Relaxed point defects in W4Se11In3 (P3)

Each is one defect in a periodic cell, named by the atoms that it adds and removes. Nearby atoms may have rearranged, and its site needn't be the most stable one. Unless it was free, the lattice is the bulk crystal's, which may come from another functional.

In in place of one Se atom (In19Se65W24, charge +3), loosely relaxed in r2SCAN+rVV10:
108
Lattice="9.9736 5.7583 0 0 11.5165 0 0 0 22.0185" pbc="T T T"
Se 1.645 1.001 1.642
Se 3.319 3.885 1.63
Se 6.651 3.884 1.634
Se 1.648 6.752 1.647
Se 4.971 6.766 1.636
Se 8.293 6.756 1.639
Se 3.311 9.633 1.65
Se 6.646 9.64 1.637
Se 9.963 9.639 1.643
Se 4.984 12.512 1.624
Se 8.312 12.52 1.644
Se 9.969 15.394 1.66
W 3.326 1.963 3.276
W 1.654 4.834 3.301
W 4.988 4.845 3.284
W 8.298 4.846 3.304
W 0 7.711 3.312
W 3.305 7.703 3.301
W 6.63 7.725 3.295
W 9.945 7.723 3.295
W 1.655 10.604 3.3
W 4.987 10.598 3.289
W 8.302 10.601 3.299
W 6.639 13.482 3.286
Se 1.655 1.034 4.935
Se 3.342 3.879 4.927
Se 8.283 6.764 4.948
Se 3.33 9.629 4.944
Se 4.979 12.513 4.926
Se 8.29 12.525 4.944
Se 6.637 3.879 4.954
Se 1.656 6.74 4.973
Se 4.976 6.755 4.95
Se 6.646 9.642 4.957
Se 9.959 9.637 4.957
Se 9.968 15.399 4.97
In 1.76 10.666 7.392
Se 2.198 3.637 8.179
Se 5.493 13.261 8.244
Se 8.856 11.432 8.254
Se 9.073 7.283 8.418
Se 5.094 9.583 8.532
Se 5.529 5.636 8.558
Se 9.05 15.343 8.92
Se 2.196 7.825 8.99
In 6.72 7.776 9.28
In 9.966 9.462 9.62
In 6.642 11.374 9.734
In 3.17 5.48 9.762
In 3.421 13.474 9.828
In 6.558 15.057 9.81
In 9.814 13.052 10.097
In 9.497 5.71 10.645
In 3.525 9.156 10.827
Se 7.686 9.291 11.308
Se 1.289 1.668 11.446
Se 4.468 3.822 11.565
Se 1.102 5.426 11.609
Se 4.417 11.493 11.622
Se 7.628 13.286 11.663
Se 1.196 9.526 12.658
Se 8.111 6.036 12.905
Se 4.471 7.89 13.006
In 9.417 8.517 13.53
In 6.181 10.068 13.648
In 5.543 5.432 13.814
In 2.362 11.825 13.858
In 5.42 13.552 13.893
In 1.951 7.208 13.967
In 8.69 15.056 14.02
In 2.501 4.015 14.175
In 8.908 11.861 14.264
Se 3.318 1.965 17.124
Se 1.651 4.833 17.139
Se 4.97 4.829 17.136
Se 8.301 4.841 17.109
Se 3.315 7.714 17.105
Se 6.636 7.713 17.09
Se 9.968 7.712 17.102
Se 1.645 10.588 17.104
Se 4.97 10.598 17.099
Se 8.305 10.588 17.126
Se 6.647 13.468 17.122
Se 9.972 13.474 17.128
W 1.653 0.992 18.76
W 3.314 3.873 18.789
W 6.645 3.874 18.769
W 1.66 6.759 18.775
W 4.981 6.757 18.763
W 8.302 6.762 18.756
W 3.313 9.635 18.756
W 6.629 9.629 18.755
W 9.965 9.623 18.773
W 4.981 12.511 18.767
W 8.308 12.51 18.776
W 9.962 15.396 18.768
Se 3.314 1.947 20.431
Se 1.646 4.837 20.436
Se 4.984 4.839 20.432
Se 8.301 4.844 20.421
Se 3.322 7.721 20.422
Se 6.64 7.717 20.417
Se 9.965 7.706 20.422
Se 1.654 10.592 20.42
Se 4.974 10.59 20.417
Se 8.294 10.585 20.422
Se 6.641 13.471 20.428
Se 9.967 13.477 20.432

In in place of one Se atom (In19Se65W24, charge -1), relaxed in r2SCAN+rVV10:
108
Lattice="9.9736 5.7583 0 0 11.5165 0 0 0 22.0185" pbc="T T T"
Se 3.314 3.806 1.687
Se 1.637 6.675 1.666
Se 4.975 6.684 1.673
Se 8.294 6.687 1.683
Se 3.308 9.57 1.674
Se 6.639 9.571 1.676
Se 9.955 9.567 1.679
Se 4.968 12.449 1.683
Se 1.644 12.455 1.688
Se 8.293 12.453 1.68
Se 6.637 15.329 1.684
Se 9.961 15.331 1.682
W 1.643 4.762 3.336
W 4.976 4.77 3.341
W 3.297 7.632 3.31
W 6.632 7.653 3.333
W 9.945 7.655 3.338
W 1.649 10.534 3.337
W 4.977 10.524 3.33
W 8.299 10.533 3.336
W 3.307 13.407 3.347
W 6.633 13.412 3.335
W 9.963 13.405 3.33
W 8.296 16.287 3.342
Se 3.314 3.815 5.003
Se 1.645 6.677 4.986
Se 4.96 6.701 4.978
Se 8.287 6.688 5.002
Se 3.315 9.546 4.97
Se 6.645 9.569 4.991
Se 9.955 9.571 5.003
Se 4.975 12.437 4.99
Se 1.635 12.456 4.998
Se 8.298 12.456 4.993
Se 6.637 15.325 5.004
Se 9.968 15.323 4.99
In 3.223 11.104 7.697
Se 5.52 5.573 8.232
Se 2.27 7.695 8.387
Se 5.575 9.524 8.484
Se 8.78 11.329 8.507
Se 9.015 15.451 8.485
Se 1.999 3.586 8.562
Se 5.229 13.259 8.562
Se 8.882 7.661 8.707
In 3.277 5.617 9.649
In 9.955 13.325 9.643
In 6.534 7.434 9.786
In 6.658 15.289 9.77
In 6.576 11.459 9.972
In 0.305 11.55 10.102
In 3.011 1.74 10.246
In 9.882 9.583 10.222
In 3.242 9.556 10.284
Se 4.423 3.854 11.524
Se 7.796 5.731 11.642
Se 1.157 5.989 11.6
Se 7.812 13.506 11.556
Se 4.565 7.574 11.698
Se 4.552 11.643 12.031
Se 7.748 9.8 12.11
Se 1.121 9.829 12.241
Se 1.015 2.403 12.556
In 9.016 11.835 13.593
In 5.678 13.776 13.612
In 2.583 4.417 13.706
In 2.379 7.74 13.742
In 8.65 15.353 13.729
In 5.717 5.69 13.783
In 8.507 7.597 13.751
In 5.367 9.475 13.752
In 2.38 11.735 13.914
Se 3.316 1.941 17.13
Se 1.647 4.817 17.142
Se 4.972 4.806 17.144
Se 8.296 4.818 17.144
Se 3.324 7.685 17.148
Se 6.633 7.688 17.138
Se 9.97 7.687 17.129
Se 1.64 10.553 17.137
Se 4.975 10.581 17.139
Se 8.296 10.56 17.129
Se 6.649 13.45 17.138
Se 9.966 13.453 17.135
W 1.66 0.965 18.785
W 3.31 3.85 18.8
W 6.639 3.851 18.799
W 1.653 6.735 18.799
W 4.982 6.724 18.805
W 8.303 6.735 18.795
W 3.314 9.61 18.792
W 6.636 9.608 18.794
W 9.962 9.606 18.791
W 4.977 12.497 18.793
W 8.308 12.481 18.791
W 9.956 15.365 18.804
Se 9.972 7.686 20.444
Se 4.974 10.574 20.448
Se 8.301 10.563 20.448
Se 6.645 13.444 20.449
Se 3.312 1.929 20.451
Se 1.646 4.811 20.451
Se 4.974 4.804 20.458
Se 8.296 4.816 20.456
Se 3.317 7.692 20.455
Se 6.642 7.692 20.456
Se 1.652 10.567 20.45
Se 9.96 13.445 20.455

W in place of one In atom (In17Se66W25, charge +1, atomic moments summing to 1.7 μB), loosely relaxed in r2SCAN+rVV10:
108
Lattice="9.9736 5.7583 0 0 11.5165 0 0 0 22.0185" pbc="T T T"
Se 1.675 0.976 1.672
Se 0.019 3.851 1.665
Se 3.345 3.855 1.666
Se 6.667 3.86 1.667
Se 1.677 6.733 1.665
Se 5.001 6.738 1.666
Se 8.329 6.732 1.671
Se 0.017 9.619 1.671
Se 3.336 9.615 1.668
Se 6.668 9.613 1.663
Se 4.999 12.491 1.664
Se 8.327 12.499 1.662
W 0.013 1.936 3.328
W 3.339 1.935 3.322
W 1.679 4.811 3.318
W 5.005 4.819 3.321
W 8.327 4.815 3.328
W 0.014 7.698 3.32
W 3.336 7.697 3.322
W 6.666 7.694 3.319
W 1.676 10.576 3.329
W 5.002 10.57 3.318
W 8.332 10.578 3.314
W 6.659 13.456 3.316
Se 1.679 0.98 4.987
Se 0.016 3.857 4.979
Se 3.348 3.857 4.972
Se 6.664 3.854 4.982
Se 1.674 6.726 4.969
Se 5 6.742 4.974
Se 8.324 6.734 4.984
Se 0.017 9.612 4.988
Se 3.341 9.614 4.982
Se 6.678 9.617 4.963
Se 5.001 12.485 4.969
Se 8.322 12.501 4.966
Se 5.462 9.588 8.297
Se 2.118 7.684 8.438
Se 8.769 11.362 8.362
Se 2.162 3.724 8.457
Se 5.55 5.668 8.507
Se 5.438 13.362 8.463
Se 8.976 7.29 8.916
Se 1.791 11.464 8.999
Se 8.902 15.488 9.103
In 3.257 5.722 9.764
In 6.543 7.724 9.767
In 3.353 9.544 9.812
In 6.577 11.447 9.837
In 9.878 13.213 9.825
In 9.929 9.537 9.867
In 3.27 1.891 9.987
In 6.478 15.22 10
W 9.873 17.188 10.78
Se 1.074 5.76 11.63
Se 4.319 7.686 11.625
Se 7.637 9.566 11.661
Se 4.399 11.448 11.733
Se 4.422 3.826 11.795
Se 7.718 13.288 11.769
Se 1.015 1.963 11.959
Se 7.743 5.758 12.147
Se 1.005 9.789 12.365
In 5.495 9.525 13.593
In 8.87 11.374 13.591
In 2.237 7.486 13.727
In 5.49 13.339 13.672
In 2.191 3.96 13.767
In 5.252 5.885 13.798
In 8.589 15.134 13.795
In 8.712 7.918 13.852
In 2.438 11.753 13.898
Se 0.07 1.936 17.129
Se 1.713 4.826 17.138
Se 5.039 4.805 17.133
Se 0.055 7.695 17.121
Se 3.389 7.699 17.131
Se 6.702 7.694 17.124
Se 1.711 10.566 17.126
Se 5.04 10.589 17.128
Se 8.357 10.569 17.132
Se 3.381 13.462 17.132
Se 6.715 13.452 17.134
Se 8.366 16.345 17.127
W 0.054 3.857 18.783
W 3.375 3.858 18.791
W 1.719 6.745 18.784
W 5.048 6.73 18.783
W 8.37 6.743 18.781
W 0.051 9.613 18.781
W 3.382 9.619 18.78
W 6.698 9.614 18.783
W 1.725 12.489 18.783
W 5.045 12.502 18.786
W 8.373 12.49 18.784
W 6.709 15.373 18.782
Se 0.06 1.937 20.44
Se 1.711 4.824 20.443
Se 5.043 4.813 20.443
Se 0.055 7.698 20.442
Se 3.385 7.699 20.439
Se 6.704 7.696 20.441
Se 1.715 10.57 20.44
Se 5.039 10.58 20.441
Se 8.362 10.571 20.441
Se 3.379 13.454 20.447
Se 6.71 13.455 20.443
Se 8.366 16.339 20.439

W in place of one In atom (In17Se66W25, charge +3), loosely relaxed in r2SCAN+rVV10:
108
Lattice="9.9736 5.7583 0 0 11.5165 0 0 0 22.0185" pbc="T T T"
Se 1.653 0.959 1.642
Se 3.322 3.84 1.635
Se 6.646 3.845 1.634
Se 1.657 6.716 1.636
Se 4.979 6.723 1.637
Se 8.307 6.717 1.643
Se 3.314 9.597 1.639
Se 6.645 9.595 1.634
Se 9.97 9.592 1.636
Se 4.976 12.473 1.63
Se 8.306 12.479 1.629
Se 9.969 15.359 1.641
W 3.317 1.919 3.287
W 1.656 4.796 3.287
W 4.984 4.804 3.286
W 8.305 4.799 3.294
W 3.313 7.68 3.29
W 6.642 7.679 3.29
W 9.965 7.677 3.296
W 1.654 10.559 3.295
W 4.979 10.554 3.284
W 8.308 10.559 3.281
W 6.636 13.441 3.277
W 9.967 13.439 3.284
Se 3.327 3.841 4.931
Se 6.643 3.837 4.944
Se 1.652 6.712 4.94
Se 4.977 6.723 4.94
Se 3.32 9.599 4.947
Se 6.651 9.601 4.935
Se 9.967 9.598 4.944
Se 4.982 12.471 4.931
Se 8.298 12.486 4.92
Se 1.659 0.961 4.952
Se 8.304 6.717 4.952
Se 9.969 15.353 4.952
Se 2.195 3.67 8.337
Se 8.78 11.52 8.254
Se 5.53 9.632 8.413
Se 5.548 13.374 8.387
Se 5.63 5.765 8.505
Se 2.199 7.761 8.491
Se 9.055 7.269 9.1
Se 1.873 11.472 9.244
Se 9.039 15.635 9.255
In 3.276 5.677 9.646
In 9.93 9.655 9.652
In 9.935 13.253 9.823
In 6.592 7.762 9.891
In 6.666 11.514 9.887
In 3.414 13.465 9.926
In 6.549 15.248 9.897
In 3.457 9.543 9.973
W 0.004 11.484 11.094
Se 1.155 5.701 11.535
Se 4.437 3.951 11.626
Se 7.826 9.644 11.617
Se 7.793 13.374 11.766
Se 4.428 7.834 11.858
Se 4.493 11.602 11.9
Se 1.052 1.879 12.179
Se 7.87 5.824 12.362
Se 1.01 9.739 12.459
In 8.976 11.45 13.612
In 5.559 13.585 13.628
In 5.757 9.687 13.658
In 2.242 7.329 13.772
In 2.363 4 13.863
In 5.311 5.848 13.897
In 8.743 8.072 13.988
In 2.472 11.681 13.979
In 8.603 15.109 14.004
Se 0.012 1.905 17.11
Se 1.657 4.794 17.114
Se 4.984 4.775 17.117
Se 0 7.667 17.104
Se 3.335 7.673 17.11
Se 6.648 7.665 17.101
Se 1.656 10.536 17.113
Se 8.302 10.541 17.107
Se 4.978 10.558 17.109
Se 3.325 13.428 17.113
Se 6.658 13.418 17.115
Se 8.31 16.313 17.114
W 3.319 3.828 18.769
W 1.666 6.714 18.761
W 4.994 6.702 18.762
W 8.313 6.716 18.762
W 3.326 9.59 18.764
W 6.643 9.585 18.758
W 9.969 9.585 18.759
W 1.669 12.459 18.765
W 4.989 12.469 18.767
W 8.318 12.459 18.765
W 6.654 15.34 18.764
W 9.969 15.341 18.766
Se 0.003 1.91 20.419
Se 1.654 4.793 20.418
Se 4.987 4.784 20.421
Se 0.002 7.666 20.421
Se 3.33 7.668 20.417
Se 6.649 7.669 20.419
Se 1.66 10.542 20.423
Se 4.986 10.549 20.421
Se 8.306 10.54 20.419
Se 3.323 13.426 20.425
Se 6.655 13.422 20.423
Se 8.309 16.31 20.42

W in place of one In atom (In17Se66W25, charge -1, atomic moments summing to 1.8 μB), loosely relaxed in r2SCAN+rVV10:
108
Lattice="9.9736 5.7583 0 0 11.5165 0 0 0 22.0185" pbc="T T T"
Se 3.323 3.827 1.709
Se 1.648 6.705 1.705
Se 4.973 6.706 1.712
Se 8.296 6.699 1.71
Se 3.313 9.587 1.706
Se 6.641 9.584 1.705
Se 9.963 9.585 1.698
Se 1.651 12.468 1.707
Se 4.978 12.465 1.711
Se 8.296 12.474 1.709
Se 6.638 15.346 1.72
Se 9.962 15.347 1.712
W 1.651 4.778 3.355
W 4.975 4.79 3.374
W 3.309 7.669 3.363
W 6.639 7.664 3.364
W 9.954 7.671 3.359
W 1.653 10.549 3.363
W 4.977 10.543 3.362
W 8.308 10.551 3.356
W 3.315 13.427 3.365
W 6.634 13.425 3.373
W 9.959 13.426 3.364
W 8.302 16.303 3.375
Se 1.644 0.959 5.008
Se 3.312 3.827 5.031
Se 1.645 6.691 5.003
Se 4.97 6.717 5.025
Se 8.301 6.708 5.033
Se 0 9.586 5.027
Se 3.315 9.588 5.024
Se 6.655 9.588 5.004
Se 9.963 9.586 5.022
Se 4.972 12.456 5.026
Se 8.301 12.465 5.029
Se 6.638 15.344 5.035
Se 2.216 7.729 8.224
Se 5.553 9.619 8.28
Se 2.135 11.57 8.371
Se 5.649 5.634 8.497
Se 8.708 15.377 8.532
Se 5.541 13.543 8.575
Se 9.016 11.315 8.824
Se 1.931 3.867 8.867
Se 9.008 7.935 8.913
In 3.357 5.879 9.725
In 3.328 9.635 9.653
In 6.575 7.718 9.825
In 0.081 7.758 9.769
In 6.594 11.506 9.823
In 3.287 13.394 9.908
In 9.955 17.243 9.922
In 6.635 3.837 10.216
W 9.967 9.663 10.578
Se 4.424 7.712 11.535
Se 1.135 9.625 11.59
Se 4.376 11.451 11.625
Se 1.249 5.868 11.653
Se 7.641 9.634 11.705
Se 1.155 1.942 11.837
Se 7.812 5.762 12.006
Se 7.74 13.453 12.006
Se 4.53 3.833 12.057
In 5.47 5.963 13.626
In 9.114 11.368 13.564
In 2.109 3.957 13.657
In 2.325 7.86 13.66
In 8.832 7.855 13.681
In 5.398 9.557 13.709
In 2.319 11.357 13.698
In 5.474 13.236 13.675
In 9.052 15.299 13.672
Se 0.019 1.906 17.146
Se 1.665 4.797 17.149
Se 4.99 4.777 17.135
Se 0.008 7.662 17.135
Se 3.338 7.664 17.145
Se 6.657 7.666 17.135
Se 1.662 10.535 17.147
Se 8.312 10.537 17.14
Se 4.989 10.551 17.141
Se 3.327 13.426 17.132
Se 6.669 13.426 17.138
Se 8.312 16.312 17.139
W 0.007 3.827 18.799
W 3.328 3.825 18.798
W 1.67 6.711 18.804
W 5 6.698 18.795
W 8.32 6.711 18.798
W 3.332 9.584 18.801
W 6.652 9.584 18.799
W 1.675 12.459 18.801
W 4.996 12.472 18.791
W 8.324 12.459 18.798
W 6.657 15.344 18.797
W 9.972 15.34 18.798
Se 0.01 1.907 20.455
Se 1.667 4.789 20.458
Se 4.992 4.782 20.454
Se 0.004 7.666 20.458
Se 3.339 7.665 20.456
Se 6.654 7.665 20.455
Se 1.664 10.539 20.456
Se 8.315 10.542 20.456
Se 4.991 10.553 20.452
Se 3.334 13.424 20.454
Se 6.659 13.424 20.452
Se 8.314 16.307 20.455

W in place of one In atom (In17Se66W25, charge +2, atomic moments summing to 0.9 μB), loosely relaxed in r2SCAN+rVV10:
108
Lattice="9.9736 5.7583 0 0 11.5165 0 0 0 22.0185" pbc="T T T"
Se 1.666 0.976 1.666
Se 0.009 3.849 1.658
Se 3.336 3.854 1.658
Se 6.659 3.862 1.656
Se 1.669 6.732 1.656
Se 4.991 6.74 1.659
Se 8.319 6.733 1.664
Se 0.009 9.619 1.663
Se 3.327 9.615 1.663
Se 6.657 9.613 1.656
Se 4.988 12.49 1.655
Se 8.317 12.498 1.651
W 0.004 1.935 3.321
W 3.33 1.934 3.315
W 1.669 4.811 3.31
W 4.997 4.82 3.311
W 8.318 4.814 3.319
W 0.006 7.698 3.308
W 3.326 7.696 3.314
W 6.655 7.695 3.313
W 1.667 10.576 3.322
W 4.992 10.571 3.312
W 8.322 10.576 3.305
W 6.648 13.458 3.303
Se 8.311 12.504 4.945
Se 1.67 0.978 4.98
Se 0.006 3.856 4.97
Se 3.341 3.858 4.959
Se 6.655 3.853 4.971
Se 1.664 6.726 4.959
Se 4.99 6.74 4.966
Se 8.314 6.733 4.975
Se 0.007 9.611 4.978
Se 3.332 9.614 4.973
Se 6.667 9.617 4.956
Se 4.995 12.489 4.964
Se 8.707 11.474 8.249
Se 5.501 9.611 8.334
Se 2.249 3.685 8.379
Se 2.134 7.746 8.387
Se 5.595 5.653 8.518
Se 5.477 13.382 8.557
Se 9.081 7.238 8.919
Se 1.862 11.445 9.184
Se 8.945 15.56 9.21
In 9.922 9.603 9.581
In 3.263 5.751 9.673
In 6.641 7.714 9.7
In 9.905 13.213 9.769
In 3.425 9.498 9.879
In 6.611 11.458 9.911
In 3.307 1.949 10.066
In 6.505 15.255 10.102
W 9.95 17.166 10.955
Se 1.096 5.666 11.467
Se 7.712 9.53 11.56
Se 4.241 7.672 11.677
Se 4.415 3.828 11.832
Se 7.835 13.26 11.838
Se 4.469 11.405 11.912
Se 1.005 1.917 12.011
Se 7.733 5.791 12.144
Se 0.932 9.802 12.54
In 9.01 11.276 13.541
In 5.637 9.407 13.565
In 2.167 7.324 13.68
In 5.545 13.384 13.695
In 2.153 4.024 13.865
In 5.288 5.943 13.918
In 8.684 7.941 13.944
In 2.416 11.827 13.902
In 8.425 15.201 13.908
Se 0.052 1.935 17.119
Se 3.363 1.942 17.119
Se 1.697 4.822 17.126
Se 5.023 4.802 17.121
Se 8.352 4.829 17.12
Se 0.037 7.697 17.105
Se 3.372 7.7 17.11
Se 6.688 7.692 17.113
Se 1.698 10.569 17.112
Se 5.023 10.587 17.105
Se 8.341 10.572 17.115
Se 6.702 13.451 17.126
W 0.034 3.856 18.768
W 3.36 3.855 18.777
W 1.703 6.746 18.765
W 5.03 6.729 18.767
W 8.354 6.744 18.772
W 0.037 9.613 18.768
W 3.367 9.62 18.763
W 6.681 9.615 18.765
W 1.709 12.487 18.771
W 5.028 12.498 18.77
W 8.359 12.489 18.773
W 6.694 15.372 18.771
Se 0.045 1.938 20.429
Se 1.694 4.824 20.427
Se 5.026 4.814 20.43
Se 8.352 4.821 20.429
Se 0.042 7.698 20.429
Se 3.368 7.699 20.421
Se 6.685 7.697 20.427
Se 1.702 10.568 20.427
Se 5.023 10.578 20.425
Se 8.344 10.569 20.428
Se 3.364 13.452 20.434
Se 6.693 13.453 20.43

W in place of one Se atom (In18Se65W25, charge +4), loosely relaxed in r2SCAN+rVV10:
108
Lattice="9.9736 5.7583 0 0 11.5165 0 0 0 22.0185" pbc="T T T"
Se 3.328 3.807 1.696
Se 1.643 6.691 1.67
Se 4.977 6.691 1.668
Se 8.307 6.7 1.701
Se 3.313 9.572 1.696
Se 6.634 9.589 1.669
Se 9.957 9.559 1.679
Se 1.655 12.453 1.745
Se 4.97 12.468 1.697
Se 8.292 12.464 1.683
Se 6.652 15.333 1.693
Se 9.97 15.337 1.687
W 1.64 4.776 3.328
W 4.997 4.79 3.345
W 3.313 7.63 3.334
W 6.616 7.677 3.333
W 4.987 10.54 3.345
W 8.298 10.541 3.332
W 9.959 13.413 3.339
W 9.952 7.67 3.379
W 1.65 10.507 3.372
W 3.33 13.419 3.385
W 6.638 13.415 3.358
W 8.312 16.279 3.357
Se 3.322 3.849 4.973
Se 1.642 6.682 4.984
Se 4.974 6.702 4.996
Se 8.269 6.712 4.966
Se 3.333 9.538 4.989
Se 6.649 9.585 4.996
Se 9.95 9.607 4.997
Se 1.663 12.415 5.047
Se 4.995 12.443 5.011
Se 8.308 12.449 5.008
Se 6.646 15.331 5.019
Se 9.965 15.308 5.011
W 1.531 1.097 7.647
Se 2.288 3.234 7.835
Se 9.254 7.099 7.809
In 3.045 9.995 8.037
Se 5.767 13.201 8.336
Se 2.225 7.404 8.44
Se 9.023 14.986 8.435
Se 5.591 5.786 8.489
Se 5.692 9.455 8.584
Se 9.155 10.806 9.038
In 6.695 15.304 9.744
In 3.526 13.055 9.788
In 0.256 11.145 9.888
In 0.098 7.459 10.034
In 6.747 11.434 10.009
In 3.514 6.009 10.187
In 6.321 7.642 10.326
In 9.896 9.633 11.238
Se 4.096 3.665 11.254
Se 8.077 5.921 11.349
Se 1.435 9.62 11.638
Se 4.546 11.521 11.694
Se 7.717 13.616 11.73
Se 1.155 6.009 12.118
Se 4.611 7.241 12.326
Se 7.577 9.6 12.531
Se 1.03 2.15 12.907
In 5.421 13.589 13.514
In 9.149 15.469 13.481
In 2.445 11.398 13.789
In 5.07 9.637 13.894
In 2.873 4.115 13.964
In 8.499 7.277 14.064
In 8.651 11.902 14.069
In 6.068 5.263 14.186
In 2.078 7.964 14.157
Se 3.287 1.987 17.091
Se 1.613 4.873 17.102
Se 4.96 4.872 17.131
Se 8.276 4.866 17.113
Se 3.308 7.739 17.131
Se 9.936 7.746 17.1
Se 6.604 7.751 17.116
Se 1.615 10.615 17.109
Se 4.956 10.636 17.126
Se 8.265 10.608 17.117
Se 6.62 13.507 17.102
Se 9.938 13.509 17.112
W 1.63 1.022 18.749
W 3.278 3.903 18.75
W 6.622 3.901 18.768
W 1.626 6.785 18.762
W 4.962 6.784 18.782
W 8.274 6.787 18.759
W 3.288 9.668 18.761
W 6.608 9.661 18.775
W 9.938 9.661 18.76
W 8.276 12.538 18.757
W 4.953 12.556 18.758
W 9.935 15.423 18.768
Se 3.283 1.989 20.409
Se 1.625 4.863 20.414
Se 4.945 4.852 20.419
Se 8.276 4.87 20.423
Se 3.286 7.747 20.422
Se 6.62 7.744 20.432
Se 9.943 7.739 20.409
Se 1.627 10.627 20.417
Se 4.945 10.634 20.42
Se 8.277 10.622 20.419
Se 6.618 13.498 20.418
Se 9.935 13.499 20.418

Se in place of one In atom (In17Se67W24, charge +1), loosely relaxed in r2SCAN+rVV10:
108
Lattice="9.9736 5.7583 0 0 11.5165 0 0 0 22.0185" pbc="T T T"
Se 1.675 0.994 1.687
Se 0.013 3.876 1.69
Se 3.343 3.875 1.686
Se 6.668 3.871 1.69
Se 1.677 6.749 1.694
Se 8.323 6.749 1.691
Se 5.001 6.756 1.692
Se 0.019 9.629 1.694
Se 3.34 9.627 1.692
Se 6.67 9.63 1.693
Se 5.004 12.505 1.687
Se 8.327 12.512 1.693
W 0.009 1.957 3.339
W 3.34 1.954 3.335
W 1.676 4.827 3.345
W 5.006 4.835 3.341
W 8.328 4.83 3.346
W 0.015 7.71 3.348
W 3.335 7.71 3.349
W 6.662 7.712 3.349
W 1.679 10.593 3.345
W 5.002 10.584 3.343
W 8.327 10.596 3.35
W 6.66 13.471 3.345
Se 1.674 1.005 4.989
Se 0.015 3.869 5.004
Se 3.351 3.871 4.991
Se 6.665 3.873 5.004
Se 1.675 6.742 5.003
Se 8.327 6.747 4.999
Se 5.001 6.751 5.004
Se 0.023 9.633 5.002
Se 3.341 9.627 5.005
Se 6.668 9.632 5.004
Se 4.997 12.502 4.991
Se 8.323 12.517 5.002
Se 2.122 11.289 8.29
Se 2.105 3.809 8.385
Se 5.518 13.369 8.442
Se 8.741 11.333 8.465
Se 8.722 15.282 8.546
Se 2.197 7.581 8.61
Se 8.682 7.593 8.608
Se 5.51 9.415 8.667
Se 5.491 5.758 8.785
In 3.186 13.275 9.562
In 9.834 13.259 9.797
In 9.953 17.23 9.846
In 3.182 5.584 9.981
In 9.943 9.47 9.955
In 3.278 9.586 9.964
In 6.539 11.455 9.973
In 6.536 15.221 10.001
In 6.601 7.619 10.292
Se 0.996 9.528 11.525
Se 1.261 1.856 11.598
Se 4.28 11.634 11.656
Se 1.072 5.73 11.769
Se 7.794 9.669 11.849
Se 7.708 13.43 11.773
Se 4.505 4.07 11.953
Se 7.907 5.876 12.08
Se 4.407 7.944 12.3
In 2.168 3.718 13.637
In 9.208 7.819 13.641
In 5.564 10.067 13.638
In 5.42 13.399 13.638
In 5.633 5.881 13.792
Se 1.061 9.875 13.833
In 8.858 11.608 13.764
In 8.177 15.249 14.021
In 2.227 7.189 14.056
Se 0.087 1.96 17.127
Se 3.391 1.957 17.111
Se 1.732 4.846 17.114
Se 5.053 4.83 17.105
Se 8.393 4.857 17.119
Se 0.075 7.723 17.103
Se 3.407 7.729 17.118
Se 6.724 7.723 17.099
Se 1.737 10.602 17.124
Se 5.05 10.6 17.124
Se 8.377 10.584 17.116
Se 6.727 13.47 17.112
W 0.077 3.881 18.772
W 3.396 3.878 18.766
W 1.739 6.762 18.763
W 5.069 6.751 18.757
W 8.386 6.773 18.77
W 0.074 9.638 18.77
W 3.397 9.643 18.78
W 6.713 9.634 18.769
W 1.739 12.516 18.782
W 5.061 12.517 18.771
W 8.39 12.513 18.762
W 6.724 15.397 18.757
Se 0.072 1.965 20.434
Se 3.401 1.966 20.43
Se 1.737 4.846 20.425
Se 5.062 4.835 20.419
Se 8.38 4.844 20.42
Se 0.073 7.717 20.421
Se 3.405 7.712 20.421
Se 6.716 7.717 20.426
Se 1.73 10.595 20.436
Se 5.059 10.602 20.434
Se 8.38 10.597 20.422
Se 6.727 13.48 20.418
